Relaxed structures: P42/mnm GeO2(100) on Fm-3m PbS(100)

4 cells of GeO2(100) on 3 of PbS(100), with [001] along [001]; the film is strained by +3.4% and +1.3% in the plane and −2.4% along its normal. The learned potential PET-MAD placed the film on the substrate, for up to three pairs of terminations. DFT then relaxed up to 6 Å on each side of the interface, with the rest of the substrate held and the rest of the film rigid, and the same atoms of each slab alone.

The strained slab of P42/mnm GeO2(100) alone (32 Ge and 64 O atoms), relaxed in r2SCAN+rVV10:
96
Lattice="4.2033 4.2033 0 -8.4066 4.2033 0 0 0 30.24" pbc="T T F"
O -1.209 3.676 6.629
O -6.464 4.729 6.629
O 0.892 5.779 6.63
O -4.363 6.83 6.628
Ge -1.911 2.277 7.591
Ge 0.191 4.378 7.591
Ge -5.063 5.429 7.591
Ge -2.962 7.531 7.59
O -0.095 2.572 8.385
O -5.349 3.623 8.386
O 2.007 4.674 8.386
O -3.248 5.726 8.386
O -2.791 3.164 8.919
O -8.045 4.215 8.919
O -0.69 5.266 8.919
O -5.943 6.316 8.919
Ge 0.784 1.691 9.753
Ge -4.47 2.742 9.754
Ge 2.885 3.793 9.754
Ge -2.369 4.844 9.753
O -0.86 1.235 10.61
O 1.241 3.337 10.609
O -4.013 4.387 10.61
O -1.911 6.489 10.61
O -3.486 1.758 11.036
O -1.384 3.86 11.035
O -6.638 4.91 11.035
O -4.537 7.012 11.035
Ge -1.843 2.215 11.898
Ge 0.258 4.317 11.898
Ge -4.996 5.368 11.898
Ge -2.894 7.47 11.898
O -0.204 2.683 12.77
O -5.458 3.733 12.77
O 1.897 4.784 12.77
O -3.357 5.835 12.77
O -2.831 3.209 13.175
O -8.085 4.26 13.175
O -0.729 5.311 13.175
O -5.984 6.362 13.175
Ge 0.783 1.689 14.046
Ge -4.471 2.74 14.046
Ge 2.885 3.791 14.046
Ge -2.369 4.842 14.046
O -0.856 1.224 14.917
O 1.246 3.326 14.917
O -4.008 4.377 14.917
O -1.907 6.478 14.917
O -3.483 1.751 15.324
O -1.382 3.852 15.324
O -6.636 4.903 15.324
O -4.534 7.005 15.324
Ge -1.843 2.215 16.194
Ge 0.258 4.317 16.194
Ge -4.996 5.368 16.194
Ge -2.894 7.47 16.194
O -0.204 2.683 17.065
O -5.458 3.733 17.065
O 1.897 4.784 17.065
O -3.357 5.835 17.065
O -2.831 3.209 17.471
O -8.085 4.26 17.471
O -0.729 5.311 17.471
O -5.984 6.362 17.471
Ge 0.783 1.689 18.342
Ge -4.471 2.74 18.342
Ge 2.885 3.791 18.342
Ge -2.369 4.842 18.342
O -0.859 1.232 19.206
O 1.242 3.333 19.206
O -4.012 4.384 19.206
O -1.91 6.486 19.206
O -3.488 1.76 19.631
O -1.386 3.862 19.631
O -6.64 4.913 19.631
O -4.539 7.015 19.631
Ge -1.844 2.217 20.487
Ge 0.257 4.319 20.487
Ge -4.997 5.369 20.487
Ge -2.895 7.471 20.487
O -0.165 2.639 21.322
O -5.42 3.69 21.322
O 1.936 4.741 21.322
O -3.318 5.791 21.322
O -2.723 3.098 21.856
O -7.977 4.149 21.856
O -0.622 5.2 21.856
O -5.876 6.251 21.856
Ge 0.714 1.751 22.65
Ge -4.54 2.802 22.65
Ge 2.816 3.853 22.65
Ge -2.438 4.904 22.65
O -0.686 1.05 23.612
O 1.415 3.152 23.612
O -3.839 4.202 23.612
O -1.737 6.304 23.612
